Relaxed structures: amorphous SiO2/HfO2 with an oxide layer of 50% Tc and 50% Zr

Each slab has the added oxide between SiO2 below and HfO2 above. Learned potentials melted, quenched and relaxed it. DFT then relaxed only its middle, for up to 12 steps.

A slab (Hf24O118Si24Tc4Zr4), relaxed in r2SCAN:
174
Lattice="10.5 0 0 0 10.5 0 0 0 31" pbc="T T F"
O 0.493 5.216 5.251
O 2.573 7.153 5.439
O 10.473 7.84 5.694
O 10.097 2.412 5.855
Si 1.056 6.641 5.877
O 5.292 7.533 5.959
O 3.752 9.564 5.991
O 7.954 8.522 6.104
Si 0.107 3.94 6.243
O 7.368 5.939 6.319
Si 3.743 7.962 6.291
O 5.491 1.182 6.457
Si 6.806 7.455 6.574
Si 9.496 8.738 6.646
O 10.063 10.273 6.581
O 2.925 1.389 6.73
Si 4.159 0.345 6.883
O 1.523 3.655 6.947
O 8.011 1.134 6.991
Si 9.605 1.288 6.963
O 6.892 3.44 7.111
O 9.396 4.462 7.181
Si 7.82 4.749 7.344
Si 6.64 1.864 7.388
O 1.114 6.364 7.469
Si 2.595 2.684 7.621
O 3.906 3.559 7.94
O 3.295 7.754 7.856
O 6.683 7.696 8.186
O 9.544 8.254 8.207
O 5.128 5.672 8.408
O 4.412 10.347 8.42
O 10.08 1.79 8.457
Si 2.109 6.927 8.601
O 7.615 5.301 8.863
O 6.284 1.548 8.954
O 2.072 2.208 9.057
Si 4.027 4.717 9.061
Si 6.416 6.373 9.071
O 2.69 5.604 9.219
Si 5.51 0.267 9.567
Si 0.562 2.295 9.629
O 1.286 7.982 9.555
Si 10.14 7.927 9.672
O 0.217 3.848 9.83
O 6.63 9.629 9.889
O 9.945 6.425 10.253
O 9.259 9.042 10.533
O 4.122 4.239 10.59
O 6.201 6.542 10.661
O 0.4 1.318 10.915
Si 0.095 5.059 10.897
O 4.908 0.706 11.042
Si 7.738 9.351 11.034
O 1.601 5.325 11.488
Si 2.953 4.439 11.744
O 6.238 3.033 11.945
O 7.565 0.239 11.972
O 2.397 2.927 11.968
O 9.55 4.488 11.954
O 7.387 8.229 12.095
Si 6.578 6.833 12.246
O 0.84 9.527 12.274
Si 0.49 0.655 12.371
Tc 5.777 1.575 12.505
O 7.556 5.761 12.956
O 3.713 4.819 13.086
O 2.54 7.412 13.12
O 3.804 9.731 13.114
O 9.659 1.038 13.196
O 5.303 7.063 13.175
O 1.778 0.952 13.333
Si 9.01 5.133 13.361
Tc 2.285 9.065 13.388
Si 8.214 0.402 13.542
O 4.265 1.95 13.521
Si 2.617 2.362 13.475
O 10.183 6.092 13.938
O 6.898 1.306 14.006
O 8.387 9.624 14.438
O 9.086 3.973 14.477
Zr 4.084 6.188 14.526
O 1.933 3.211 14.62
O 1.9 9.171 15.029
Zr 0.46 4.611 15.24
O 2.181 5.93 15.301
O 5.609 5.079 15.59
O 4.077 7.543 16.034
Zr 8.763 9.191 16.39
O 10.425 8.162 16.647
O 10.359 3.377 16.824
O 9.564 0.382 16.904
O 0.08 5.78 16.932
Zr 1.759 7.25 16.867
O 4.856 2.865 16.987
O 6.929 8.701 16.973
O 4.741 0.06 17.136
Tc 5.936 4.171 17.06
O 7.503 3.502 17.2
Hf 4.988 8.684 17.404
Hf 0.297 1.662 17.847
O 2.279 1.635 17.901
O 7.916 6.047 17.861
O 2.629 8.82 17.929
Hf 9.308 4.618 18.178
O 5.468 5.061 18.444
O 2.35 6.141 18.374
Hf 4.175 1.272 18.538
O 5.379 7.878 19.241
O 9.73 2.611 19.281
O 0.476 0.358 19.423
O 6.045 1.419 19.42
O 3.995 3.217 19.644
Hf 6.954 6.426 19.598
O 0.137 4.977 19.665
O 0.482 7.968 19.687
Hf 1.952 9.501 19.671
O 3.662 10.464 19.948
O 8.019 4.775 20.065
Hf 1.62 6.305 20.171
O 8.146 7.701 20.353
O 2.827 7.962 20.798
O 8.5 10.331 20.928
Hf 10.011 1.179 21.05
Hf 6.88 1.057 21.099
O 3.175 5.268 21.149
Hf 4.773 8.233 21.18
Hf 9.728 8.311 21.246
Tc 4.009 3.711 21.29
Hf 9.512 4.223 21.276
O 8.354 2.464 21.469
O 5.786 6.548 21.527
O 0.45 2.877 21.735
O 5.643 2.989 21.698
O 0.551 9.879 21.707
O 5.834 9.866 21.729
O 0.155 6.398 21.75
O 2.954 2.654 21.985
O 4.462 1.106 23.368
O 9.712 1.103 23.364
O 4.462 4.61 23.37
O 9.713 4.604 23.36
O 4.461 8.106 23.371
O 9.711 8.103 23.361
O 1.742 1.102 23.568
O 6.991 1.102 23.555
O 1.743 4.601 23.564
O 6.992 4.602 23.556
O 1.742 8.104 23.566
O 6.988 8.1 23.562
Hf 0.629 2.852 23.85
Hf 5.877 2.852 23.846
Hf 0.629 6.352 23.846
Hf 0.628 9.851 23.849
Hf 5.877 9.852 23.848
Hf 5.874 6.35 23.854
Hf 8.463 1.1 24.946
Hf 8.465 4.6 24.945
Hf 8.465 8.099 24.947
Hf 3.216 1.102 24.956
Hf 3.214 4.602 24.957
Hf 3.214 8.102 24.958
O 4.512 2.856 25.322
O 9.76 2.855 25.32
O 9.761 6.35 25.317
O 4.511 6.353 25.332
O 9.761 9.848 25.32
O 4.513 9.855 25.327
O 7.318 2.85 25.369
O 2.069 2.853 25.381
O 7.319 6.348 25.375
O 2.068 6.353 25.377
O 2.07 9.853 25.381
O 7.32 9.853 25.37

A slab (Hf24O118Si24Tc4Zr4), relaxed in r2SCAN:
174
Lattice="10.5 0 0 0 10.5 0 0 0 31" pbc="T T F"
O 1.396 0.926 5.338
O 4.021 1.155 5.38
O 2.792 8.955 5.385
O 6.609 2.054 5.534
O 0.823 3.657 5.644
Si 2.76 0.124 5.798
O 9.337 1.757 5.785
O 4.261 6.503 5.835
O 4.731 3.863 5.908
Si 0.438 2.083 6.028
Si 5.057 2.26 6.066
O 1.676 6.366 6.233
Si 2.963 7.455 6.216
O 9.622 5.495 6.445
Si 7.914 2.068 6.539
Si 0.707 5.04 6.582
Si 5.08 5.308 6.633
O 6.716 5.609 6.646
O 8.079 3.522 7.243
Si 8.201 5.135 7.215
O 2.84 0.066 7.418
O 0.707 1.94 7.61
O 7.493 1.018 7.729
O 5.08 1.998 7.679
O 3.342 8.028 7.693
O 5.368 9.921 7.992
O 1.086 4.467 8.094
O 4.499 5.243 8.163
Si 3.788 9.513 8.186
Si 6.01 0.874 8.408
O 8.447 5.785 8.672
Si 0.792 3.009 8.813
O 9.163 8.366 9.508
O 9.963 3.069 9.739
Si 4.223 5.417 9.743
O 3.334 9.565 9.698
O 1.968 2.354 9.756
O 9.714 0.456 9.861
Si 8.504 6.905 9.862
O 6.133 1.098 9.989
O 4.515 6.958 10.152
O 2.72 5.039 10.257
O 7.038 7.34 10.415
Si 9.257 9.578 10.584
Si 9.716 1.823 10.75
O 5.179 4.56 10.786
O 9.488 6.312 10.98
Si 5.632 7.503 11.204
O 7.787 9.931 11.22
Si 7.034 0.87 11.325
Si 2.05 1.827 11.305
Si 3.453 9.515 11.279
O 8.262 1.976 11.469
O 2.993 0.552 11.643
O 4.972 8.954 11.639
O 0.483 1.688 11.773
Si 2.404 4.622 11.814
O 10.311 9.315 11.782
O 2.359 8.527 11.947
O 2.722 3.047 12.125
O 0.872 4.908 12.144
Si 5.085 5.014 12.379
Si 10.151 5.95 12.405
O 5.794 6.483 12.485
O 6.034 1.046 12.559
Si 0.945 8.68 12.748
O 3.523 5.323 12.753
O 0.363 7.224 13.132
O 5.739 3.867 13.316
O 8.976 5.293 13.261
O 7.566 8.699 13.793
O 1.279 9.609 14.04
Zr 5.18 1.766 14.172
Zr 7.718 4.178 14.303
O 3.409 0.763 14.447
O 6.923 2.291 15.023
Si 2.4 10.177 15.095
O 5.758 10.317 15.13
O 9.23 3.299 15.271
Tc 7.169 9.318 15.298
O 6.998 5.223 15.742
O 9.507 7.698 15.69
O 8.362 10.454 15.835
O 3.072 8.973 15.915
O 4.489 2.795 16.106
O 1.503 0.556 16.236
O 6.884 8.023 16.395
Zr 8.387 2.153 16.557
O 4.61 6.503 17.227
Tc 9.709 7.494 17.341
O 4.03 0.637 17.498
O 6.522 1.499 17.531
Hf 6.37 5.742 17.508
O 9.899 1.155 17.634
Tc 4.902 2.067 17.643
O 0.835 7.126 17.594
Zr 3.685 8.16 17.701
O 8.644 6.226 17.944
Tc 1.048 0.724 18.003
O 8.397 3.559 17.959
O 5.601 4.008 18.13
O 9.295 8.98 18.155
O 1.911 9.646 18.285
O 5.355 8.892 18.369
O 1.868 2.158 18.452
O 4.436 2.313 19.396
O 3.04 7.659 19.621
O 0.367 0.241 19.722
Hf 8.926 4.347 19.682
O 6.793 5.667 19.706
O 7.164 0.354 19.914
O 0.197 5.58 19.863
O 10.317 3.089 20.092
O 3.559 4.94 20.051
Hf 5.422 4.015 20.247
Hf 5.652 9.416 20.229
Hf 8.977 9.826 20.239
O 3.738 10.242 20.175
Hf 1.617 3.97 20.262
Hf 1.865 9.259 20.485
O 7.576 8.357 20.599
O 7.473 3.269 20.668
O 10.355 8.404 20.689
O 2.323 2.622 21.365
Hf 3.544 6.544 21.363
O 5.191 7.785 21.352
Hf 6.965 6.664 21.499
Hf 3.65 1.245 21.559
Hf 7.068 1.521 21.612
Hf 0.214 6.642 21.561
O 5.276 2.581 21.696
O 8.815 5.707 21.783
O 1.768 5.237 21.924
O 5.384 5.331 21.94
O 1.975 7.748 21.861
O 5.533 0.086 22.002
O 8.738 0.215 21.965
O 2.049 10.469 22.035
O 0.124 1.265 23.651
O 3.634 1.265 23.653
O 7.124 1.266 23.654
O 0.129 6.517 23.651
O 3.632 6.514 23.652
O 7.126 6.516 23.652
O 0.129 3.986 23.84
O 3.631 3.984 23.842
O 7.133 3.986 23.844
O 0.124 9.237 23.855
O 3.628 9.236 23.851
O 7.122 9.235 23.853
Hf 1.88 5.099 24.129
Hf 5.381 5.102 24.129
Hf 8.88 5.1 24.131
Hf 1.876 10.347 24.136
Hf 8.873 10.349 24.138
Hf 5.376 10.352 24.141
Hf 0.127 2.513 25.234
Hf 3.628 2.513 25.236
Hf 7.128 2.514 25.238
Hf 0.125 7.759 25.241
Hf 3.627 7.76 25.24
Hf 7.123 7.76 25.242
O 1.876 1.214 25.608
O 5.377 1.217 25.617
O 8.874 1.214 25.61
O 1.876 6.46 25.607
O 5.377 6.463 25.611
O 8.877 6.462 25.609
O 1.877 3.655 25.654
O 5.379 3.66 25.655
O 8.881 3.658 25.66
O 1.876 8.903 25.663
O 5.373 8.907 25.669
O 8.872 8.904 25.665

A slab (Hf24O118Si24Tc4Zr4), relaxed in r2SCAN:
174
Lattice="10.5 0 0 0 10.5 0 0 0 31" pbc="T T F"
O 1.267 0.123 5.404
O 0.49 7.967 5.509
O 6.557 0.323 5.599
O 2.345 2.781 5.576
O 9.202 10.196 5.645
O 3.813 0.568 5.716
O 9.549 5.747 5.897
Si 2.338 1.19 6.034
O 5.148 8.707 6.005
Si 0.176 9.542 5.976
O 1.743 5.409 6.061
O 7.135 4.186 6.222
O 4.388 4.452 6.289
Si 0.481 6.482 6.295
O 7.004 6.656 6.318
Si 5.132 10.328 6.261
Si 2.765 4.144 6.431
Si 7.849 10.387 6.529
Si 8.097 5.47 6.598
Si 6.256 7.944 6.936
Si 5.749 4.013 7.113
O 7.51 8.94 7.2
O 1.971 1.234 7.617
O 0.181 9.492 7.591
O 5.652 2.505 7.667
O 7.8 0.941 7.791
O 5.297 0.058 7.887
O 0.517 6.892 7.868
O 2.685 3.723 8.002
O 8.501 5.274 8.173
O 5.387 7.601 8.267
Si 6.307 1.23 8.438
O 5.978 4.854 8.503
Si 2.272 2.344 8.747
Si 0.326 8.301 8.659
Si 7.35 5.198 9.316
O 1.656 8.658 9.514
O 9.55 8.161 9.639
O 3.355 1.62 9.73
O 1.164 2.924 9.812
Si 5.651 7.409 9.84
O 6.425 1.359 10.03
O 7.063 6.619 10.018
O 7.726 4.185 10.511
O 4.468 6.59 10.556
O 5.92 8.835 10.571
O 2.696 4.777 11.084
Si 1.795 8.836 11.12
Si 1.659 3.549 11.248
Si 3.202 1.159 11.291
Si 9.6 8.003 11.253
O 2.671 10.147 11.444
Si 6.197 1.309 11.636
Si 3.329 6.174 11.633
O 9.877 6.451 11.623
O 2.346 7.452 11.691
O 0.306 8.982 11.737
O 8.241 8.432 11.945
O 4.627 1.287 11.967
O 2.259 2.25 12.021
Si 6.717 8.948 11.989
O 0.459 4.113 12.118
Si 7.34 4.072 12.092
O 6.835 0.014 12.343
O 6.911 2.551 12.351
O 6.228 5.079 12.61
Si 10.017 5.268 12.702
O 8.633 4.444 13.012
O 5.923 8.031 13.046
O 3.79 5.996 13.167
Zr 5.553 6.354 13.974
O 10.339 5.813 14.18
O 0.107 9.054 14.407
O 4.117 0.798 15.181
O 6.572 9.105 15.301
O 1.419 1.076 15.383
O 7.176 5.841 15.423
O 9.309 3.031 15.499
O 3.302 3.306 15.634
Zr 9.105 5.05 15.594
O 4.89 6.784 15.91
O 1.748 7.298 15.899
Tc 0.281 8.274 15.879
Tc 3.009 1.701 16.039
O 8.677 0.128 16.243
O 9.326 7.388 16.194
Hf 10.211 1.624 16.353
Tc 7.163 9.84 16.672
O 0.136 5.135 16.84
O 0.432 9.505 17.058
O 6.053 0.493 17.158
Zr 3.333 6.714 17.155
O 1.093 2.716 17.286
Hf 6.575 6.3 17.355
O 3.381 1.411 17.711
O 8.074 5.064 17.756
O 7.356 8.476 17.842
Si 0.95 4.238 17.861
O 3.845 8.379 17.911
O 2.395 4.988 18.048
O 4.979 5.361 18.021
O 9.216 1.722 18.271
O 0.051 4.072 19.227
O 1.842 7.289 19.421
O 7.402 0.099 19.515
O 4.961 3.005 19.517
Hf 3.79 4.688 19.649
O 7.145 6.709 19.572
O 9.739 6.824 19.559
O 4.737 10.27 19.633
O 2.157 10.307 19.689
O 2.414 3.137 19.783
O 7.877 3.057 19.835
Hf 8.709 5.11 19.784
O 9.735 10.215 19.787
Hf 3.521 1.409 19.949
Tc 8.668 1.355 19.886
Hf 8.667 8.43 19.942
Hf 3.442 8.563 19.878
O 4.264 6.675 19.995
O 10.071 1.741 20.981
Hf 0.836 6.809 21.041
Hf 0.963 3.502 21.13
Zr 6.168 3.17 21.156
Hf 5.889 6.68 21.196
Hf 0.875 10.209 21.171
Hf 5.997 10.23 21.186
O 4.981 4.794 21.373
O 10.134 5.043 21.394
O 4.938 8.531 21.448
O 10.141 8.481 21.376
O 4.929 1.474 21.521
O 7.466 5.011 21.514
O 2.231 5.1 21.453
O 7.455 8.553 21.511
O 7.558 1.362 21.583
O 2.111 1.468 21.625
O 2.162 8.561 21.643
O 1.084 3.261 23.265
O 6.33 3.267 23.27
O 1.076 6.765 23.268
O 6.328 6.761 23.255
O 1.077 10.255 23.27
O 6.33 10.256 23.263
O 3.608 3.259 23.464
O 8.857 3.263 23.458
O 3.602 6.76 23.457
O 8.855 6.763 23.467
O 3.605 10.259 23.458
O 8.856 10.264 23.471
Hf 2.493 1.509 23.75
Hf 2.492 5.01 23.748
Hf 7.741 5.013 23.748
Hf 7.743 8.512 23.749
Hf 7.744 1.513 23.754
Hf 2.487 8.51 23.752
Hf 10.328 3.263 24.847
Hf 5.078 6.76 24.84
Hf 5.076 10.257 24.846
Hf 5.076 3.26 24.853
Hf 10.326 6.762 24.856
Hf 10.328 10.261 24.857
O 1.121 1.512 25.22
O 6.37 1.51 25.221
O 1.121 5.013 25.22
O 6.37 5.017 25.221
O 1.12 8.512 25.23
O 6.369 8.507 25.216
O 3.93 1.508 25.277
O 9.181 1.519 25.282
O 3.93 5.011 25.274
O 9.179 5.011 25.277
O 3.929 8.51 25.273
O 9.178 8.513 25.282

A slab (Hf24O118Si24Tc4Zr4), relaxed in r2SCAN:
174
Lattice="10.5 0 0 0 10.5 0 0 0 31" pbc="T T F"
O 7.506 3.908 5.31
O 5.923 6.235 5.5
O 10.264 2.8 5.587
Si 8.931 3.667 6.096
O 4.933 3.802 6.143
Si 6.281 4.722 6.071
O 3.517 6.931 6.129
O 5.306 8.948 6.142
O 1.143 0.468 6.218
O 2.437 2.69 6.224
O 4.754 1.205 6.435
O 9.44 5.187 6.406
Si 5.055 7.336 6.365
Si 0.943 2.064 6.503
O 1.452 8.335 6.624
Si 3.985 2.627 6.772
O 1.377 5.684 6.949
Si 2.263 7.018 7.132
Si 4.836 10.209 7.1
Si 1.723 9.815 7.202
O 8.547 2.899 7.479
O 3.308 9.922 7.528
O 6.855 5.044 7.56
Si 10.419 5.594 7.627
O 5.298 7.05 7.953
O 0.447 2.175 8.072
O 3.798 2.827 8.377
O 10.167 6.987 8.404
O 5.816 10.239 8.406
Si 6.586 6.3 8.545
O 7.691 7.498 8.61
O 1.031 9.946 8.624
Si 9.658 3 8.658
O 2.628 7.058 8.712
O 10.247 4.505 8.81
Si 9.043 7.498 9.467
O 9.45 8.986 9.906
Si 5.68 0.056 10.001
O 9.294 2.265 10.034
Si 3.849 2.643 9.967
O 6.28 5.93 10.075
Si 0.507 9.433 10.053
O 4.842 1.42 10.285
Si 2.328 6.941 10.287
O 2.297 2.667 10.569
O 1.232 8.083 10.605
O 1.885 5.431 10.686
O 4.853 9.354 10.659
O 7.105 0.114 10.777
O 4.199 4.015 10.829
O 7.732 4.037 10.824
O 8.758 6.524 10.751
Si 7.468 5.583 11.109
O 0.653 0.058 11.202
Si 2.611 4.119 11.315
O 3.575 7.242 11.262
Si 8.78 2.974 11.393
Si 4.336 8.507 11.905
O 9.955 3.742 12.181
Si 7.686 0.353 12.284
O 8.054 1.927 12.381
O 7.02 5.712 12.638
O 9.064 10.041 12.675
Si 0.142 10.497 12.746
O 5.574 7.846 12.758
O 2.255 4.037 12.902
O 3.447 9.443 12.88
O 6.704 10.306 13.428
O 0.374 1.413 13.499
O 4.527 5.412 13.532
Si 5.797 6.352 13.47
O 0.88 9.323 13.559
Zr 0.474 3.375 13.795
O 8.935 6.933 14.146
Si 2.391 9.027 14.064
O 2.59 7.446 14.225
O 0.732 5.492 14.348
O 4.414 1.401 14.483
Zr 2.847 5.563 14.587
Zr 7.151 8.677 14.587
O 6.37 6.875 14.889
O 9.346 4.122 15.023
Tc 9.624 5.874 15.297
O 2.633 9.834 15.441
O 2.024 3.615 15.574
O 5.499 9.425 15.649
Tc 5.072 0.644 15.818
O 8.305 8.877 16.13
O 6.529 1.442 16.189
O 9.224 1.275 16.319
O 3.771 6.019 16.285
O 0.299 6.897 16.333
O 8.542 6.126 16.663
O 1.349 1.591 17.119
O 4.03 0.842 17.182
Tc 1.851 3.25 17.369
Hf 9.469 8.023 17.438
Hf 2.087 10.1 17.37
O 0.285 9.424 17.52
O 3.498 3.836 17.683
O 0.537 4.252 17.676
Tc 8.455 1.387 17.788
O 7.684 2.934 17.98
Zr 4.068 6.666 18.043
O 3.248 8.528 18.021
O 7.594 10.432 18.272
O 9.646 1.412 19.046
O 2.308 0.237 19.349
O 2.733 5.848 19.274
O 2.009 2.855 19.352
O 8.593 5.201 19.431
O 5.378 5.324 19.354
O 5.365 7.883 19.403
O 8.705 8.007 19.355
O 5.347 2.766 19.566
Hf 7.03 4.027 19.728
O 5.315 10.387 19.746
Hf 3.687 3.886 19.855
Hf 6.965 9.155 19.937
Hf 3.506 9.19 20.067
O 1.662 8.274 20.276
O 7.427 2.473 20.934
Hf 8.79 6.463 20.887
Hf 1.866 1.412 21.008
Hf 5.416 1.368 21.062
Hf 2.008 6.602 21.076
Hf 5.403 6.572 21.113
Hf 9.262 1.493 21.236
O 3.625 2.484 21.334
O 0.242 2.669 21.326
O 7.104 7.717 21.337
O 0.146 5.848 21.393
O 7.275 10.463 21.447
O 0.188 0.095 21.533
O 3.743 5.165 21.525
O 7.086 5.178 21.496
O 3.815 7.735 21.474
O 3.613 0.026 21.613
O 1.939 1.17 23.211
O 5.44 1.174 23.211
O 8.94 1.169 23.212
O 1.938 6.418 23.195
O 5.435 6.422 23.194
O 8.942 6.418 23.198
O 1.939 3.888 23.395
O 5.441 3.893 23.398
O 8.943 3.888 23.393
O 1.938 9.143 23.402
O 5.44 9.146 23.405
O 8.938 9.143 23.402
Hf 0.191 5.005 23.677
Hf 3.689 5.004 23.676
Hf 7.192 5.004 23.674
Hf 0.189 10.257 23.694
Hf 3.689 10.257 23.693
Hf 7.19 10.258 23.695
Hf 1.94 2.42 24.793
Hf 5.441 2.422 24.793
Hf 8.942 2.422 24.792
Hf 1.938 7.664 24.784
Hf 5.438 7.664 24.784
Hf 8.939 7.666 24.785
O 7.187 6.37 25.148
O 0.193 1.123 25.17
O 3.69 1.123 25.169
O 7.19 1.125 25.17
O 0.189 3.567 25.211
O 3.688 3.565 25.209
O 7.193 3.567 25.208
O 0.192 6.368 25.154
O 3.687 6.367 25.152
O 0.187 8.81 25.215
O 3.687 8.809 25.213
O 7.19 8.81 25.217

A slab (Hf24O118Si24Tc4Zr4), relaxed in r2SCAN:
174
Lattice="10.5 0 0 0 10.5 0 0 0 31" pbc="T T F"
O 0.204 5.249 5.297
O 2.096 7.242 5.431
O 9.776 2.42 5.552
O 7.37 8.236 5.636
O 7.091 1.838 5.698
O 10 7.893 5.653
O 4.869 7.239 5.766
O 8.949 10.359 5.761
Si 0.604 6.722 5.918
Si 10.411 3.842 6.134
Si 8.625 1.405 6.184
Si 8.78 8.806 6.234
O 4.255 3.054 6.302
Si 3.409 7.758 6.275
O 3.461 9.398 6.3
Si 6.324 7.329 6.488
Si 5.748 2.313 6.585
O 1.421 3.504 6.717
O 7.015 5.874 6.677
O 9.135 4.276 7.047
O 5.224 0.851 7.106
Si 2.862 2.906 7.224
Si 3.783 0.12 7.331
O 2.651 1.291 7.293
O 6.499 3.457 7.457
Si 7.624 4.631 7.501
O 0.657 6.54 7.535
O 8.755 1.414 7.827
O 3.221 7.095 7.753
O 8.639 8.682 7.883
O 6.136 8.044 7.952
Si 1.826 6.92 8.577
O 3.176 3.6 8.682
Si 7.291 8.768 8.842
O 3.758 9.966 8.792
O 7.843 4.937 9.065
O 7.026 10.352 9.09
Si 8.13 1.123 9.265
O 1.591 8.36 9.268
O 1.861 5.652 9.626
O 1.545 0.473 9.674
Si 2.462 9.651 9.755
O 7.375 2.409 9.88
Si 2.299 4.109 9.964
O 9.537 1.163 10.092
O 1.08 3.013 10.234
Si 7.605 3.945 10.347
O 7.419 8.06 10.267
Si 0.584 1.471 10.484
O 3.226 4.126 11.287
O 6.293 4.213 11.276
O 2.891 9.341 11.265
O 8.866 4.267 11.351
O 9.308 9.514 11.449
Si 8.289 8.272 11.616
O 9.148 6.922 11.771
O 0.578 0.947 12.043
Si 8.96 5.481 12.445
Si 9.68 0.223 12.479
O 8.565 1.323 12.791
Si 3.532 3.911 12.862
Si 6.321 4.342 12.9
O 7.352 8.567 12.894
Si 2.921 9.104 12.858
O 4.131 2.472 13.226
O 7.48 5.474 13.206
O 3.742 7.774 13.182
O 4.826 4.961 13.29
O 10.242 5.332 13.393
O 1.362 8.916 13.503
O 3.488 10.432 13.547
O 2.177 4.228 13.676
O 6.667 3.042 13.777
O 9.653 9.948 13.967
Zr 4.994 0.95 14.289
Si 0.656 4.323 14.302
O 10.31 2.968 14.382
Zr 5.265 7.287 14.447
Zr 8.423 2.236 14.614
O 5.498 9.31 14.686
Hf 7.578 9.218 14.781
O 6.972 0.711 14.927
Tc 0.579 9.171 15.175
O 7.064 7.447 15.373
O 0.932 5.024 15.73
O 1.348 0.014 15.762
O 7.918 4.239 15.797
O 4.135 6.577 15.837
O 1.426 7.819 15.904
O 4.081 1.522 16.069
O 9.545 9.066 16.104
O 9.005 1.54 16.439
Hf 2.41 6.035 16.554
O 3.343 4.101 17.056
Tc 3.269 2.396 17.377
O 1.67 1.926 17.55
Tc 8.048 4.486 17.491
O 9.661 4.511 17.903
Zr 9.227 0.558 18.106
O 7.263 5.935 18.1
O 7.254 3.16 18.278
O 2.287 6.448 18.405
O 7.716 9.908 18.498
O 2.512 9.501 18.644
O 4.076 2.045 18.806
O 0.112 10.32 19.389
O 8.997 1.802 19.672
O 5.651 7.956 19.992
O 0.455 8.056 19.996
O 5.763 4.404 20.106
Tc 1.792 9.689 20.136
O 0.752 4.614 20.155
Hf 6.813 6.194 20.227
O 6.256 1.028 20.326
Hf 1.661 6.338 20.252
Hf 7.049 9.557 20.331
Hf 7.308 2.846 20.496
O 1.751 0.872 20.639
O 8.28 4.809 20.598
O 8.129 7.664 20.693
O 3.735 9.987 20.907
O 2.454 8.154 21.137
O 3.414 5.989 21.239
Hf 10.079 1.106 21.431
O 3.523 2.706 21.445
O 8.65 10.021 21.466
Hf 4.661 1.116 21.609
Hf 10.002 4.334 21.626
Hf 4.439 8.053 21.605
Hf 9.795 8.22 21.649
Hf 4.503 4.362 21.666
O 8.682 2.634 21.916
O 0.648 2.724 22.145
O 5.987 2.816 22.149
O 0.275 6.322 22.059
O 5.874 6.281 22.068
O 5.839 9.622 22.121
O 0.587 9.771 22.094
O 4.683 1.007 23.748
O 9.935 1.008 23.747
O 4.683 4.507 23.75
O 9.934 4.506 23.744
O 4.684 8.006 23.746
O 9.933 8.013 23.746
O 1.963 1.011 23.941
O 7.213 1.005 23.947
O 1.962 4.51 23.943
O 7.21 4.504 23.943
O 1.961 8.012 23.938
O 7.211 8.008 23.945
Hf 0.848 2.76 24.229
Hf 6.097 2.754 24.233
Hf 0.848 6.262 24.227
Hf 6.098 6.256 24.232
Hf 0.845 9.761 24.227
Hf 6.097 9.757 24.232
Hf 3.431 1.008 25.333
Hf 8.685 1.006 25.335
Hf 3.434 4.509 25.334
Hf 8.685 4.505 25.33
Hf 3.431 8.01 25.33
Hf 8.684 8.009 25.332
O 4.728 2.757 25.706
O 9.979 2.76 25.703
O 4.73 6.261 25.706
O 9.98 6.261 25.7
O 4.722 9.757 25.7
O 9.976 9.761 25.702
O 2.286 2.761 25.758
O 7.538 2.757 25.76
O 2.288 6.262 25.753
O 7.54 6.256 25.755
O 2.281 9.761 25.757
O 7.533 9.757 25.765
